Relaxed crystal structures

Rb2NbCl4F2 (C2/m), relaxed in r2SCAN+rVV10:
{"group": "C2/m", "cell": {"a": 8.946, "b": 10.076, "c": 6.75, "beta": 131.69}, "sites": [["Rb", "4g", 0, 0.2819, 0], ["Nb", "2c", 0, 0, 0.5], ["Cl", "4h", 0, 0.244, 0.5], ["Cl", "4i", 0.1933, 0, 0.9792], ["F", "4i", 0.2501, 0, 0.583]]}

RbBe2F5 (P31m), relaxed in r2SCAN+rVV10:
{"group": "P31m", "cell": {"a": 4.846, "c": 5.097}, "sites": [["Rb", "1a", 0, 0, 0.579], ["Be", "2b", "1/3", "2/3", 0.1197], ["F", "2b", "1/3", "2/3", 0.4089], ["F", "3c", 0.4129, 0, 0.0023]]}

BeNbF6 (C2/m), relaxed in r2SCAN+rVV10:
{"group": "C2/m", "cell": {"a": 9.326, "b": 9.332, "c": 5.024, "beta": 108.85}, "sites": [["Be", "4g", 0, 0.2475, 0], ["Nb", "4i", 0.2399, 0, 0.8106], ["F", "4i", 0.1411, 0, 0.4217], ["F", "4i", 0.3554, 0, 0.1913], ["F", "8j", 0.0997, 0.158, 0.8676], ["F", "8j", 0.1135, 0.3414, 0.2292]]}

Rb2NiF4 (I4/mmm), relaxed in r2SCAN+rVV10:
{"group": "I4/mmm", "cell": {"a": 4.057, "c": 13.577}, "sites": [["Ni", "2a", 0, 0, 0], ["Rb", "4e", 0, 0, 0.353], ["F", "4c", 0, 0.5, 0], ["F", "4e", 0, 0, 0.147]]}

RbNi2F6 (P-31m), relaxed in r2SCAN+rVV10:
{"group": "P-31m", "cell": {"a": 5.122, "c": 6.08}, "sites": [["Rb", "1a", 0, 0, 0], ["Ni", "2d", "1/3", "2/3", 0.5], ["F", "6k", 0.3732, 0, 0.3269]]}

Rb2Be5F12 (C222), relaxed in r2SCAN+rVV10:
{"group": "C222", "cell": {"a": 6.889, "b": 13.276, "c": 6.038}, "sites": [["Rb", "4h", 0, 0.2722, 0.5], ["Be", "2a", 0, 0, 0], ["Be", "8l", 0.2765, 0.1426, 0.9833], ["F", "8l", 0.1469, 0.0704, 0.1273], ["F", "4g", 0, 0.6174, 0], ["F", "4k", 0.25, 0.25, 0.1013], ["F", "8l", 0.2154, 0.1441, 0.7484]]}

RbBe2F5 (R3), relaxed in r2SCAN+rVV10:
{"group": "R3", "cell": {"a": 4.85, "c": 16.676}, "sites": [["Rb", "3a", 0, 0, 0.1785], ["Be", "3a", 0, 0, 0.376], ["Be", "3a", 0, 0, 0.7063], ["F", "3a", 0, 0, 0.4643], ["F", "3a", 0, 0, 0.795], ["F", "9b", 0.4165, -0.0022, 0.0048]]}

RbBe2F5 (R3), relaxed in r2SCAN+rVV10:
{"group": "R3", "cell": {"a": 4.846, "c": 31.954}, "sites": [["Rb", "3a", 0, 0, 0.0919], ["Rb", "3a", 0, 0, 0.2515], ["Be", "3a", 0, 0, 0.3541], ["Be", "3a", 0, 0, 0.6859], ["Be", "3a", 0, 0, 0.5119], ["Be", "3a", 0, 0, 0.8453], ["F", "3a", 0, 0, 0.4001], ["F", "3a", 0, 0, 0.7322], ["F", "3a", 0, 0, 0.5582], ["F", "3a", 0, 0, 0.8915], ["F", "9b", 0.4164, -0.0022, 0.0009], ["F", "9b", 0.4117, 0, 0.1601]]}

RbBe2F5 (R3), relaxed in r2SCAN:
{"group": "R3", "cell": {"a": 4.887, "c": 32.785}, "sites": [["Rb", "3a", 0, 0, 0.091], ["Rb", "3a", 0, 0, 0.2506], ["Be", "3a", 0, 0, 0.3526], ["Be", "3a", 0, 0, 0.6846], ["Be", "3a", 0, 0, 0.5108], ["Be", "3a", 0, 0, 0.8441], ["F", "3a", 0, 0, 0.3975], ["F", "3a", 0, 0, 0.7297], ["F", "3a", 0, 0, 0.5559], ["F", "3a", 0, 0, 0.8892], ["F", "9b", 0.4276, -0.002, -0.0002], ["F", "9b", 0.4205, 0, 0.1592]]}
